Relaxed point defects in HfGeTe4 (Cmc21)

Each is one defect in a periodic cell, named by the atoms that it adds and removes. Nearby atoms may have rearranged, and its site needn't be the most stable one. Unless it was free, the lattice is the bulk crystal's, which may come from another functional.

Hf in place of one Te atom (Ge8Hf9Te31, charge -3, atomic moments summing to 0.7 μB), relaxed in r2SCAN+rVV10:
48
Lattice="5.9941 8.0771 0 3.996 0 11.0281 9.9901 -8.0771 0" pbc="T T T"
Hf 4.04 2.486 0.001
Hf 12.037 2.404 0.242
Te 2.043 1.689 2.044
Ge 9.881 -3.744 2.084
Ge 13.964 -3.615 2.058
Te 6.017 1.714 2.076
Te 9.925 1.775 2.128
Ge 8.025 4.399 2.071
Ge 5.928 -3.716 2.226
Te 14.066 1.808 2.243
Te 11.958 -1.909 2.549
Te 5.942 6.196 2.536
Te 7.975 -1.962 2.586
Te 3.947 -1.877 2.57
Te 13.985 -4.438 4.653
Te 7.965 3.733 4.689
Te 9.958 -4.52 4.762
Te 11.891 3.708 4.805
Te 10.019 -0.354 5.232
Te 5.971 -0.287 5.24
Te 17.869 -0.001 5.216
Hf 11.903 -2.553 5.543
Hf 7.955 -2.497 5.617
Hf 15.93 -2.379 5.557
Te 14.112 -0.078 5.565
Hf 9.834 5.769 5.586
Ge 11.726 -4.666 7.499
Ge 14.293 3.347 7.458
Te 13.701 -2.023 7.598
Te 5.941 -1.657 7.645
Hf 16.219 1.078 7.574
Ge 5.967 3.694 7.571
Ge 9.971 3.771 7.596
Te 9.882 -1.726 7.657
Te 7.796 6.212 7.693
Te 13.999 -6.131 8.031
Te 8.006 1.987 8.048
Te 11.94 2.02 7.996
Te 14.399 0.535 9.855
Te 17.821 0.512 10.149
Te 14.19 4.379 10.11
Te 11.978 -3.699 10.176
Te 15.973 -3.673 10.225
Te 10.1 4.455 10.243
Te 6.035 0.285 10.708
Te 10.176 0.29 10.753
Hf 13.919 -5.687 11.024
Hf 12.145 2.449 10.965

Ge in place of one Hf atom (Ge9Hf7Te32, charge -2), relaxed in r2SCAN+rVV10:
48
Lattice="5.9941 8.0771 0 3.996 0 11.0281 9.9901 -8.0771 0" pbc="T T T"
Hf 8.006 2.482 0.022
Hf 4.056 2.482 0.053
Hf 11.961 2.465 0.07
Ge 9.903 -3.978 1.999
Ge 5.953 -3.672 2.107
Ge 13.94 -3.624 2.061
Te 6.071 1.707 2.114
Te 9.951 1.686 2.113
Ge 7.96 4.445 2.074
Te 2.195 1.683 2.224
Te 13.865 1.646 2.256
Te 7.953 -1.995 2.538
Te 11.911 -1.984 2.495
Te 3.967 -1.908 2.522
Te 5.974 6.191 2.501
Te 13.976 -4.423 4.645
Te 9.958 -4.504 4.729
Te 7.964 3.646 4.685
Te 11.918 3.628 4.712
Te 13.886 -0.317 5.142
Te 7.971 7.79 5.135
Te 5.98 -0.335 5.175
Te 9.922 -0.341 5.163
Hf 7.978 -2.491 5.521
Hf 11.94 -2.469 5.493
Hf 15.955 -2.407 5.512
Hf 9.939 5.657 5.549
Ge 11.939 -4.397 7.585
Te 10.002 -1.681 7.608
Te 13.959 -1.691 7.591
Te 5.971 -1.633 7.615
Ge 6.027 3.703 7.579
Ge 9.982 3.706 7.609
Ge 13.982 3.677 7.612
Te 7.914 6.429 7.608
Te 13.988 -6.19 7.754
Te 11.971 1.949 8.047
Te 8.017 1.945 8.056
Te 15.943 1.926 8.081
Te 11.945 -3.624 10.171
Te 16.099 -3.6 10.152
Te 10.049 4.488 10.205
Te 13.997 4.468 10.214
Ge 14.008 -5.681 10.454
Te 10.023 0.307 10.775
Te 13.99 0.305 10.753
Te 6.037 0.38 10.823
Te 17.975 0.372 10.839

Ge in place of one Hf atom (Ge9Hf7Te32, charge -1, atomic moments summing to 0.6 μB), relaxed in r2SCAN+rVV10:
48
Lattice="5.9941 8.0771 0 3.996 0 11.0281 9.9901 -8.0771 0" pbc="T T T"
Hf 4.071 2.48 0.043
Hf 8.015 2.483 0.018
Hf 11.948 2.483 0.064
Ge 9.896 -4.068 2.076
Ge 5.929 -3.657 2.127
Ge 13.958 -3.637 2.067
Te 6.085 1.698 2.107
Te 9.955 1.679 2.103
Ge 7.96 4.459 2.072
Te 2.215 1.68 2.21
Te 13.836 1.669 2.246
Te 7.983 -2.043 2.536
Te 11.874 -2.044 2.468
Te 3.959 -1.882 2.532
Te 5.968 6.2 2.506
Te 13.975 -4.429 4.653
Te 7.968 3.645 4.676
Te 11.919 3.624 4.718
Te 9.952 -4.539 4.773
Te 5.99 -0.336 5.169
Te 9.927 -0.343 5.16
Te 13.894 -0.324 5.153
Te 7.961 7.786 5.151
Hf 7.973 -2.499 5.524
Hf 11.916 -2.488 5.481
Hf 15.957 -2.42 5.512
Hf 9.936 5.655 5.549
Ge 11.921 -4.39 7.584
Te 9.988 -1.676 7.6
Te 13.936 -1.704 7.575
Te 5.97 -1.64 7.607
Ge 6.052 3.702 7.569
Ge 9.981 3.702 7.606
Ge 13.975 3.676 7.626
Te 7.914 6.431 7.609
Te 13.993 -6.157 7.76
Te 8.026 1.93 8.045
Te 11.968 1.948 8.051
Te 15.942 1.921 8.087
Te 16.104 -3.595 10.149
Te 11.944 -3.607 10.169
Te 10.055 4.49 10.199
Te 13.997 4.488 10.216
Ge 14.027 -5.608 10.442
Te 14.01 0.303 10.746
Te 10.021 0.3 10.769
Te 6.006 0.428 10.803
Te 18.024 0.443 10.835

Ge in place of one Te atom (Ge9Hf8Te31, charge +2), relaxed in r2SCAN+rVV10:
48
Lattice="5.9941 8.0771 0 3.996 0 11.0281 9.9901 -8.0771 0" pbc="T T T"
Hf 10.007 -5.613 0.025
Hf 3.992 2.481 0.008
Te 10.008 1.794 2.047
Ge 9.969 -3.728 2.102
Te 2.014 1.653 2.105
Te 6.027 1.666 2.081
Te 13.997 1.658 2.103
Ge 7.953 4.412 2.105
Ge 5.891 -3.701 2.17
Ge 4.082 4.327 2.201
Te 3.973 -1.9 2.547
Te 11.863 -1.866 2.622
Te 8.091 -1.85 2.628
Te 5.956 6.175 2.571
Ge 9.985 -0.361 4.434
Te 9.971 -4.576 4.664
Te 11.849 3.481 4.717
Te 7.976 3.628 4.711
Te 14.08 -4.607 4.751
Te 6.082 -0.339 5.215
Te 13.85 -0.327 5.21
Te 7.962 7.801 5.224
Hf 7.816 -2.665 5.469
Hf 12.12 -2.66 5.47
Hf 9.934 5.644 5.539
Hf 15.977 -2.44 5.557
Te 9.954 -1.494 7.014
Ge 11.992 -4.436 7.633
Te 5.968 -1.711 7.602
Te 13.945 -1.689 7.608
Ge 14.006 3.645 7.625
Ge 6.003 3.693 7.636
Ge 9.96 3.693 7.622
Te 7.966 6.43 7.627
Te 7.989 1.927 8.043
Te 11.964 1.948 8.039
Te 14.008 -6.149 8.077
Te 15.992 1.913 8.053
Te 12.052 -3.585 10.197
Te 16.03 -3.598 10.23
Te 10.009 4.506 10.229
Te 14.06 4.489 10.198
Te 6.042 0.309 10.736
Te 18.026 0.298 10.738
Te 10.034 0.356 10.69
Te 14.033 0.363 10.724
Hf 11.994 2.52 11.009
Hf 16.056 2.494 11.013

Ge in place of one Te atom (Ge9Hf8Te31, charge -2), relaxed in r2SCAN+rVV10:
48
Lattice="5.9941 8.0771 0 3.996 0 11.0281 9.9901 -8.0771 0" pbc="T T T"
Hf 10.014 -5.634 0.008
Hf 8.193 2.362 0.01
Hf 11.964 2.393 0.237
Ge 13.985 -3.677 2.024
Ge 9.946 -3.679 2.066
Te 6.055 1.636 2.063
Te 2.082 1.691 2.085
Ge 8.025 4.325 2.089
Ge 5.95 -3.671 2.159
Te 14.107 1.608 2.154
Te 9.989 1.803 2.254
Te 3.96 -1.936 2.524
Te 7.991 -1.903 2.496
Te 11.955 -1.949 2.457
Te 5.975 6.122 2.49
Te 13.943 -4.511 4.609
Te 9.911 -4.483 4.688
Te 7.967 3.639 4.702
Te 11.938 3.695 4.741
Te 5.927 -0.279 5.172
Te 9.971 -0.313 5.157
Te 13.941 -0.311 5.178
Te 7.878 7.806 5.193
Hf 11.966 -2.498 5.474
Hf 15.901 -2.478 5.492
Hf 7.951 -2.401 5.537
Hf 9.909 5.666 5.554
Ge 11.914 -4.55 7.444
Te 13.879 -1.844 7.509
Ge 14.011 3.668 7.513
Te 9.987 -1.682 7.589
Te 5.958 -1.608 7.603
Ge 5.979 3.642 7.562
Ge 9.991 3.703 7.588
Te 7.88 6.453 7.61
Te 13.979 -6.165 8.032
Te 8.011 1.944 8.019
Te 12 1.979 8.001
Ge 15.915 2.448 8.538
Te 11.997 -3.734 10.165
Te 16.046 -3.647 10.167
Te 14.174 0.414 10.178
Te 10.121 4.392 10.212
Te 14.077 4.446 10.204
Te 6.032 0.297 10.714
Te 10.079 0.272 10.7
Te 17.991 0.306 10.747
Hf 8.058 2.44 11.009

Ge in place of one Te atom (Ge9Hf8Te31, charge -4), relaxed in r2SCAN+rVV10:
48
Lattice="5.9941 8.0771 0 3.996 0 11.0281 9.9901 -8.0771 0" pbc="T T T"
Hf 8.189 2.355 0.023
Hf 9.891 -5.737 0.066
Hf 12.057 2.285 0.279
Ge 13.956 -3.645 2.01
Ge 9.921 -3.725 2.12
Te 2.071 1.666 2.1
Te 6.058 1.685 2.078
Ge 8.013 4.347 2.061
Ge 5.982 -3.739 2.181
Te 9.993 1.801 2.28
Te 14.072 1.81 2.341
Te 3.973 -1.952 2.521
Te 7.986 -1.928 2.532
Te 11.959 -1.905 2.457
Te 5.956 6.148 2.451
Te 13.932 -4.487 4.597
Te 7.94 3.625 4.656
Te 9.953 -4.42 4.763
Te 11.967 3.692 4.767
Te 5.903 -0.274 5.174
Te 9.966 -0.281 5.186
Te 13.962 -0.253 5.152
Te 7.888 7.824 5.184
Hf 15.925 -2.462 5.453
Hf 12.01 -2.431 5.488
Hf 9.894 5.64 5.52
Hf 7.956 -2.392 5.57
Ge 11.925 -4.489 7.469
Te 13.945 -1.847 7.51
Ge 5.95 3.632 7.511
Ge 14.035 3.651 7.529
Te 7.9 6.299 7.519
Te 10.007 -1.652 7.624
Te 5.949 -1.617 7.608
Ge 10 3.674 7.562
Te 13.949 -6.16 8.037
Te 8.002 1.942 8.009
Te 12.016 1.97 8.019
Ge 15.959 2.441 8.578
Te 12.011 -3.719 10.21
Te 15.994 -3.711 10.165
Te 14.15 0.41 10.173
Te 10.109 4.378 10.193
Te 14.114 4.393 10.239
Te 17.969 0.36 10.3
Te 6.016 0.273 10.738
Te 10.064 0.281 10.706
Hf 8.036 2.443 11.008

Ge in place of one Te atom (Ge9Hf8Te31, charge +1, atomic moments summing to 0.6 μB), loosely relaxed in r2SCAN+rVV10:
48
Lattice="5.9941 8.0771 0 3.996 0 11.0281 9.9901 -8.0771 0" pbc="T T T"
Hf 10.019 -5.608 0.008
Hf 8.018 2.474 0.011
Hf 12.064 2.494 0.003
Ge 9.999 -3.706 2.09
Te 6.04 1.623 2.072
Te 2.04 1.661 2.091
Te 10.059 1.716 2.078
Te 14.034 1.657 2.09
Ge 4.027 4.362 2.093
Ge 7.969 4.389 2.103
Ge 5.947 -3.68 2.177
Te 11.982 -1.953 2.518
Te 3.98 -1.915 2.546
Te 5.977 6.153 2.519
Te 8.131 -1.835 2.672
Te 9.932 -4.547 4.664
Te 13.996 -4.518 4.684
Te 11.857 3.516 4.727
Te 7.948 3.622 4.704
Ge 10.037 -0.391 4.775
Te 6.032 -0.335 5.217
Te 13.827 -0.29 5.18
Te 7.924 7.794 5.198
Hf 7.832 -2.62 5.497
Hf 11.998 -2.547 5.45
Hf 15.942 -2.441 5.518
Hf 9.921 5.635 5.536
Te 9.903 -1.575 7.255
Ge 11.973 -4.375 7.604
Te 5.94 -1.704 7.61
Te 13.939 -1.655 7.576
Ge 5.991 3.689 7.597
Ge 9.971 3.684 7.611
Ge 14.005 3.662 7.639
Te 7.946 6.427 7.603
Te 13.986 -6.121 8.047
Te 7.989 1.931 8.016
Te 11.974 1.941 8.045
Te 15.997 1.938 8.057
Te 12.054 -3.581 10.201
Te 16.049 -3.618 10.197
Te 10.04 4.471 10.21
Te 14.051 4.47 10.222
Te 6.036 0.307 10.726
Te 10.038 0.311 10.68
Te 14.047 0.343 10.722
Te 18.027 0.304 10.721
Hf 8.029 2.452 11.026

Ge in place of one Te atom (Ge9Hf8Te31, charge -1, atomic moments summing to 0.6 μB), loosely relaxed in r2SCAN+rVV10:
48
Lattice="5.9941 8.0771 0 3.996 0 11.0281 9.9901 -8.0771 0" pbc="T T T"
Hf 10.035 -5.636 0.019
Hf 8.13 2.379 0
Hf 12.017 2.36 0.212
Ge 13.983 -3.685 2.049
Ge 5.981 -3.694 2.125
Ge 9.979 -3.695 2.086
Te 2.088 1.657 2.079
Te 6.046 1.654 2.064
Ge 8.022 4.335 2.07
Te 14.13 1.593 2.161
Te 9.988 1.723 2.192
Te 3.986 -1.954 2.48
Te 7.989 -1.94 2.501
Te 11.969 -1.942 2.472
Te 5.996 6.112 2.48
Te 9.962 -4.467 4.714
Te 13.942 -4.473 4.651
Te 7.96 3.632 4.683
Te 11.933 3.65 4.702
Te 5.942 -0.292 5.153
Te 9.968 -0.303 5.166
Te 13.985 -0.27 5.156
Te 7.925 7.792 5.184
Hf 15.911 -2.458 5.497
Hf 7.938 -2.427 5.518
Hf 11.977 -2.428 5.498
Hf 9.924 5.645 5.521
Ge 13.937 3.571 7.398
Ge 11.869 -4.387 7.543
Te 13.898 -1.715 7.54
Te 9.919 -1.673 7.585
Te 5.937 -1.629 7.578
Ge 5.936 3.669 7.577
Ge 9.961 3.698 7.58
Te 7.894 6.442 7.599
Te 13.905 -6.12 8.04
Te 11.941 1.934 7.999
Te 7.97 1.955 8.017
Ge 15.858 2.478 8.496
Te 14.179 4.366 10.104
Te 12.05 -3.699 10.25
Te 16.056 -3.629 10.18
Te 10.132 4.414 10.191
Te 14.117 0.336 10.438
Te 6.057 0.295 10.7
Te 10.07 0.282 10.705
Te 18.033 0.288 10.751
Hf 8.046 2.453 11.013

Ge in place of one Te atom (Ge9Hf8Te31, charge -3, atomic moments summing to 0.6 μB), relaxed in r2SCAN+rVV10:
48
Lattice="5.9941 8.0771 0 3.996 0 11.0281 9.9901 -8.0771 0" pbc="T T T"
Hf 9.942 -5.688 0.047
Hf 8.192 2.359 0.016
Hf 12.018 2.344 0.259
Ge 13.966 -3.667 2.015
Ge 9.932 -3.707 2.098
Te 2.071 1.674 2.092
Te 6.053 1.653 2.068
Ge 8.015 4.333 2.077
Ge 5.969 -3.698 2.169
Te 14.077 1.725 2.253
Te 9.992 1.794 2.26
Te 3.964 -1.947 2.525
Te 7.991 -1.915 2.516
Te 11.954 -1.932 2.451
Te 5.96 6.132 2.468
Te 13.939 -4.501 4.604
Te 9.938 -4.447 4.733
Te 7.959 3.626 4.681
Te 11.954 3.691 4.751
Te 5.915 -0.277 5.175
Te 9.971 -0.296 5.172
Te 13.963 -0.278 5.164
Te 7.884 7.801 5.17
Hf 11.991 -2.461 5.479
Hf 15.913 -2.478 5.468
Hf 9.903 5.649 5.536
Hf 7.955 -2.398 5.554
Ge 11.92 -4.513 7.458
Te 13.917 -1.837 7.505
Ge 5.968 3.639 7.543
Ge 14.025 3.665 7.526
Te 9.997 -1.66 7.607
Te 5.952 -1.612 7.605
Ge 9.993 3.688 7.575
Te 7.893 6.393 7.559
Te 13.966 -6.158 8.036
Te 8.004 1.939 8.012
Te 12.011 1.977 8.009
Ge 15.938 2.449 8.557
Te 12.007 -3.716 10.182
Te 16.014 -3.684 10.168
Te 14.166 0.415 10.176
Te 10.111 4.381 10.203
Te 14.092 4.424 10.224
Te 17.985 0.322 10.532
Te 6.019 0.283 10.725
Te 10.072 0.272 10.706
Hf 8.041 2.436 11.008

Te in place of one Hf atom (Ge8Hf7Te33, charge -2), loosely relaxed in r2SCAN+rVV10:
48
Lattice="5.9941 8.0771 0 3.996 0 11.0281 9.9901 -8.0771 0" pbc="T T T"
Hf 8.045 2.489 0.025
Hf 12.077 2.346 0.126
Hf 4.046 2.513 0.054
Ge 9.88 -3.803 2.103
Ge 6.039 -3.728 2.126
Ge 13.932 -3.581 2.051
Te 10.024 1.641 2.13
Te 6.115 1.742 2.116
Ge 7.996 4.448 2.064
Te 2.269 1.649 2.216
Te 14.044 1.951 2.273
Te 4.006 -1.941 2.523
Te 5.986 6.182 2.477
Te 7.943 -1.925 2.572
Te 11.985 -1.877 2.563
Te 13.955 -4.402 4.658
Te 7.967 3.609 4.653
Te 11.981 3.638 4.738
Te 10.02 -4.377 4.792
Te 13.979 -0.263 5.118
Te 8.005 7.775 5.072
Te 5.977 -0.3 5.216
Te 9.958 -0.274 5.238
Hf 11.994 -2.373 5.546
Hf 15.975 -2.427 5.476
Hf 9.954 5.616 5.5
Hf 7.978 -2.446 5.566
Te 7.961 6.349 7.482
Ge 11.933 -4.344 7.585
Te 5.937 -1.655 7.624
Te 14.008 -1.637 7.594
Ge 6.017 3.721 7.612
Ge 9.986 3.676 7.596
Ge 14.013 3.691 7.642
Te 13.961 -6.199 7.689
Te 9.977 -1.622 7.669
Te 7.992 1.941 8.073
Te 15.987 1.938 8.071
Te 12.003 1.957 8.067
Te 11.984 -3.645 10.198
Te 16.051 -3.628 10.188
Te 10.074 4.481 10.191
Te 14.098 4.421 10.263
Te 17.631 -0.096 10.5
Te 13.595 -6.208 10.621
Te 10.001 0.337 10.778
Te 13.986 0.273 10.76
Te 6.133 0.226 10.886

Te in place of one Hf atom (Ge8Hf7Te33, charge -4), relaxed in r2SCAN+rVV10:
48
Lattice="5.9941 8.0771 0 3.996 0 11.0281 9.9901 -8.0771 0" pbc="T T T"
Hf 4.264 2.336 0.123
Hf 8.021 2.269 0.128
Hf 11.767 2.318 0.143
Ge 9.892 -3.733 2.034
Ge 5.878 -3.689 2.126
Ge 4.026 4.382 2.063
Ge 7.964 4.367 2.135
Te 2.286 1.602 2.266
Te 13.77 1.559 2.26
Te 9.921 1.947 2.324
Te 6.136 1.962 2.316
Te 11.935 -1.974 2.466
Te 7.93 -1.904 2.515
Te 4 -1.867 2.552
Te 5.966 6.169 2.551
Te 9.935 -4.508 4.645
Te 13.964 -4.411 4.667
Te 11.965 3.697 4.754
Te 8.016 3.763 4.773
Te 9.933 -0.306 5.017
Te 13.864 -0.276 5.16
Te 5.991 -0.243 5.155
Te 7.949 7.86 5.178
Hf 11.924 -2.465 5.432
Hf 8.033 -2.434 5.497
Hf 15.937 -2.394 5.522
Hf 9.99 5.733 5.583
Ge 11.856 -4.425 7.491
Te 13.942 -1.814 7.508
Te 10.04 -1.737 7.497
Ge 6.137 3.704 7.548
Te 6.052 -1.584 7.629
Ge 10.046 3.717 7.633
Ge 13.966 3.677 7.602
Te 7.957 6.477 7.629
Te 14.04 -6.164 7.691
Te 8.092 1.925 8.076
Te 11.989 1.918 8.08
Te 15.908 1.884 8.082
Te 11.862 -3.705 10.134
Te 16.179 -3.66 10.181
Te 14.004 4.432 10.225
Te 10.108 4.449 10.25
Te 10.044 0.249 10.419
Te 13.969 0.243 10.415
Te 14.01 -5.613 10.557
Te 17.903 0.28 10.832
Te 6.142 0.284 10.862

Te in place of one Hf atom (Ge8Hf7Te33, charge -5, atomic moments summing to 0.6 μB), loosely relaxed in r2SCAN+rVV10:
48
Lattice="5.9941 8.0771 0 3.996 0 11.0281 9.9901 -8.0771 0" pbc="T T T"
Hf 8.027 2.281 0.138
Hf 11.783 2.281 0.139
Hf 4.279 2.383 0.103
Ge 9.884 -3.773 2.041
Ge 14.027 -3.633 2.048
Ge 5.871 -3.709 2.136
Ge 7.973 4.393 2.142
Te 2.318 1.657 2.209
Te 13.78 1.548 2.264
Te 9.93 1.919 2.325
Te 6.136 2.001 2.308
Te 11.898 -1.97 2.466
Te 7.923 -1.922 2.505
Te 5.994 6.22 2.549
Te 4.01 -1.853 2.568
Te 13.985 -4.385 4.635
Te 9.926 -4.538 4.662
Te 11.927 3.709 4.774
Te 8.026 3.774 4.775
Te 9.933 -0.324 5.023
Te 5.995 -0.253 5.136
Te 7.971 7.887 5.144
Te 13.853 -0.278 5.151
Hf 11.92 -2.486 5.425
Hf 8.023 -2.455 5.493
Hf 15.981 -2.353 5.538
Hf 9.942 5.786 5.622
Ge 11.855 -4.466 7.479
Te 13.925 -1.84 7.497
Te 10.033 -1.742 7.504
Ge 6.118 3.709 7.542
Te 6.066 -1.572 7.631
Ge 13.969 3.665 7.606
Ge 10.042 3.764 7.642
Te 14.013 -6.187 7.684
Te 7.896 6.367 7.731
Te 15.891 1.85 8.077
Te 11.979 1.934 8.097
Te 8.107 1.959 8.063
Te 11.86 -3.743 10.135
Te 16.218 -3.63 10.137
Te 14.021 4.415 10.233
Te 10.165 4.457 10.27
Te 13.94 0.249 10.373
Te 10.04 0.255 10.446
Te 14.032 -5.634 10.569
Te 6.176 0.312 10.816
Te 17.837 0.186 10.874

Te in place of one Ge atom (Ge7Hf8Te33, charge -2), loosely relaxed in r2SCAN+rVV10:
48
Lattice="5.9941 8.0771 0 3.996 0 11.0281 9.9901 -8.0771 0" pbc="T T T"
Hf 8.002 2.431 0.015
Te 10.022 -3.524 1.885
Te 14.064 1.763 1.93
Te 1.998 1.616 2.007
Te 5.964 1.764 2.032
Ge 5.946 -3.672 2.125
Ge 13.966 -3.667 2.097
Te 10.023 1.616 2.091
Ge 7.979 4.337 2.082
Te 3.916 -1.978 2.511
Te 6.033 6.081 2.478
Te 7.656 -1.667 2.704
Te 12.284 -1.64 2.715
Te 13.969 -4.481 4.694
Te 9.991 -4.284 4.656
Te 7.979 3.63 4.719
Te 12.003 3.598 4.728
Te 6.028 -0.459 4.84
Te 13.91 -0.409 4.794
Te 7.968 7.759 5.21
Te 9.967 -0.28 5.295
Hf 15.92 -2.428 5.533
Hf 7.923 -2.371 5.64
Hf 12.071 -2.364 5.634
Hf 10.016 5.626 5.559
Ge 12.016 -4.379 7.583
Ge 5.968 3.687 7.561
Ge 9.999 3.702 7.614
Ge 13.96 3.735 7.645
Te 7.971 6.385 7.609
Te 14.066 -1.772 7.731
Te 5.919 -1.571 7.721
Te 10.013 -1.642 7.7
Te 13.981 -6.162 7.973
Te 7.991 1.924 8.021
Te 12 1.961 8.046
Te 15.952 1.951 7.986
Te 12.017 -3.681 10.175
Te 16.029 -3.692 10.179
Te 9.976 4.396 10.205
Te 14.018 4.437 10.241
Te 6.038 0.092 10.645
Te 17.953 0.22 10.626
Te 14.007 0.241 10.711
Te 10.008 0.275 10.724
Hf 14.044 -5.773 10.957
Hf 7.96 2.396 11.006
Hf 16.019 2.435 11.008

Te in place of one Ge atom (Ge7Hf8Te33, charge -4), loosely relaxed in r2SCAN+rVV10:
48
Lattice="5.9941 8.0771 0 3.996 0 11.0281 9.9901 -8.0771 0" pbc="T T T"
Hf 4.054 2.426 0.038
Hf 11.887 2.376 0.036
Hf 8.13 2.355 0.066
Te 10.026 -2.844 1.086
Te 14.171 2.018 2.041
Te 11.951 -6.213 2.08
Ge 5.893 -3.722 2.119
Ge 14.019 -3.619 2.059
Ge 8.019 4.343 2.091
Te 6.02 1.674 2.154
Te 10.058 1.876 2.25
Te 3.944 -1.93 2.537
Te 6.041 6.151 2.476
Te 7.849 -1.839 2.636
Te 12.206 -1.689 2.643
Te 13.973 -4.49 4.617
Te 9.985 -4.436 4.73
Te 7.944 3.659 4.717
Te 11.962 3.657 4.748
Te 13.876 -0.389 4.759
Te 5.965 -0.352 5.244
Te 9.937 -0.329 5.177
Te 7.917 7.805 5.17
Hf 15.873 -2.399 5.503
Hf 8.075 -2.514 5.563
Hf 12.03 -2.423 5.558
Hf 9.922 5.625 5.567
Ge 11.889 -4.477 7.451
Ge 5.94 3.648 7.483
Te 14.024 -2.02 7.647
Ge 9.995 3.645 7.592
Ge 14.015 3.637 7.611
Te 7.933 6.387 7.591
Te 5.985 -1.689 7.662
Te 10.064 -1.689 7.656
Te 13.949 -6.137 7.999
Te 15.91 1.819 8.033
Te 11.993 1.905 8.038
Te 8.023 1.888 8.077
Te 11.732 -3.686 10.047
Te 16.223 -3.632 10.082
Te 10.099 4.376 10.218
Te 13.973 4.457 10.212
Te 13.973 0.349 10.273
Te 5.98 0.363 10.721
Te 10.013 0.267 10.79
Te 17.986 0.347 10.823
Hf 13.991 -5.517 10.94

Te in place of one Ge atom (Ge7Hf8Te33, charge -6), loosely relaxed in r2SCAN+rVV10:
48
Lattice="5.9941 8.0771 0 3.996 0 11.0281 9.9901 -8.0771 0" pbc="T T T"
Hf 11.918 2.306 0.037
Hf 8.113 2.335 0.108
Te 9.961 -3.175 1.471
Te 14.109 1.829 1.941
Te 11.953 -6.201 2.032
Ge 13.976 -3.612 2.037
Te 5.938 1.792 2.072
Ge 8.017 4.327 2.119
Ge 5.919 -3.714 2.166
Te 10.067 1.856 2.309
Te 6.044 6.125 2.494
Te 3.939 -1.962 2.552
Te 12.182 -1.687 2.686
Te 7.737 -1.681 2.762
Te 14.011 -4.459 4.63
Te 9.958 -4.297 4.751
Te 6.043 -0.413 4.847
Te 13.879 -0.395 4.759
Te 8.003 3.678 4.752
Te 12.003 3.671 4.803
Te 7.957 7.769 4.968
Te 9.976 -0.286 5.313
Hf 15.958 -2.367 5.534
Hf 12.054 -2.419 5.603
Hf 9.996 5.72 5.63
Hf 7.966 -2.367 5.709
Ge 11.937 -4.504 7.479
Ge 5.99 3.655 7.485
Te 14.049 -1.975 7.652
Ge 10 3.729 7.653
Ge 13.99 3.687 7.675
Te 7.971 6.226 7.713
Te 5.948 -1.782 7.832
Te 10.084 -1.677 7.753
Te 13.979 -6.201 7.936
Te 15.906 1.808 7.97
Te 8.01 1.892 8.045
Te 12.004 1.936 8.101
Te 11.834 -3.776 10.07
Te 16.063 -3.664 10.085
Te 10.052 4.33 10.264
Te 14.037 4.396 10.302
Te 13.987 0.245 10.417
Te 6.007 0.202 10.694
Te 17.993 0.196 10.686
Te 10.003 0.245 10.8
Hf 14.023 -5.676 10.908
Hf 7.956 2.421 11.011

Te in place of one Ge atom (Ge7Hf8Te33, charge +1, atomic moments summing to 0.6 μB), relaxed in r2SCAN+rVV10:
48
Lattice="5.9941 8.0771 0 3.996 0 11.0281 9.9901 -8.0771 0" pbc="T T T"
Hf 4.025 2.432 0
Hf 8.022 2.438 0.014
Te 9.988 -3.455 1.915
Te 14.042 1.672 2.039
Ge 5.892 -3.715 2.108
Te 2.033 1.637 2.056
Te 10.027 1.621 2.09
Te 6.027 1.66 2.082
Ge 4.062 4.362 2.086
Ge 7.971 4.365 2.08
Te 3.925 -1.952 2.508
Te 6.014 6.126 2.49
Te 7.667 -1.783 2.623
Te 12.23 -1.81 2.584
Te 13.959 -4.483 4.689
Te 9.956 -4.369 4.651
Te 7.964 3.581 4.689
Te 11.956 3.586 4.711
Te 5.914 -0.33 5.17
Te 9.957 -0.316 5.179
Te 13.996 -0.31 5.171
Te 7.958 7.748 5.193
Hf 15.971 -2.472 5.516
Hf 12.01 -2.421 5.539
Hf 9.94 5.602 5.536
Hf 7.9 -2.423 5.558
Ge 12.01 -4.399 7.553
Te 5.922 -1.63 7.634
Te 9.963 -1.649 7.599
Te 13.981 -1.646 7.605
Ge 6.001 3.659 7.556
Ge 9.989 3.675 7.598
Ge 13.964 3.703 7.597
Te 7.947 6.401 7.611
Te 13.99 -6.152 7.999
Te 7.997 1.931 8.032
Te 11.994 1.944 8.042
Te 15.976 1.961 7.992
Te 12.042 -3.643 10.167
Te 16.06 -3.642 10.166
Te 10.047 4.438 10.198
Te 14.039 4.451 10.197
Te 6.055 0.238 10.693
Te 10.031 0.291 10.709
Te 14.037 0.269 10.717
Te 18.014 0.285 10.668
Hf 14.044 -5.689 10.982
Hf 16.005 2.448 11.019

Te in place of one Ge atom (Ge7Hf8Te33, charge -1, atomic moments summing to 0.6 μB), loosely relaxed in r2SCAN+rVV10:
48
Lattice="5.9941 8.0771 0 3.996 0 11.0281 9.9901 -8.0771 0" pbc="T T T"
Hf 3.992 2.424 0.004
Hf 8.015 2.423 0.015
Te 9.998 -3.417 1.828
Te 1.998 1.641 2.04
Te 14.054 1.758 1.96
Ge 5.921 -3.693 2.119
Ge 14.006 -3.668 2.105
Te 10.026 1.616 2.085
Te 5.994 1.73 2.062
Ge 7.98 4.339 2.083
Te 3.916 -1.974 2.516
Te 6.04 6.098 2.488
Te 7.654 -1.72 2.683
Te 12.315 -1.658 2.698
Te 9.986 -4.291 4.599
Te 13.971 -4.494 4.695
Te 7.972 3.602 4.712
Te 11.982 3.578 4.72
Te 13.935 -0.422 4.89
Te 5.98 -0.426 4.971
Te 7.963 7.753 5.218
Te 9.958 -0.301 5.254
Hf 15.939 -2.448 5.536
Hf 7.915 -2.409 5.604
Hf 12.052 -2.392 5.606
Hf 9.979 5.604 5.554
Ge 12.01 -4.387 7.565
Ge 5.981 3.682 7.567
Ge 9.997 3.676 7.608
Ge 13.964 3.708 7.62
Te 7.968 6.383 7.619
Te 9.986 -1.656 7.66
Te 14.054 -1.732 7.699
Te 5.92 -1.631 7.682
Te 13.985 -6.149 7.99
Te 7.991 1.924 8.039
Te 12 1.938 8.045
Te 15.963 1.948 7.977
Te 11.999 -3.659 10.162
Te 16.047 -3.659 10.179
Te 10.011 4.412 10.202
Te 14.02 4.437 10.216
Te 17.979 0.247 10.642
Te 6.034 0.188 10.683
Te 14.022 0.235 10.71
Te 10.007 0.287 10.724
Hf 14.019 -5.714 10.973
Hf 16.013 2.434 11.01
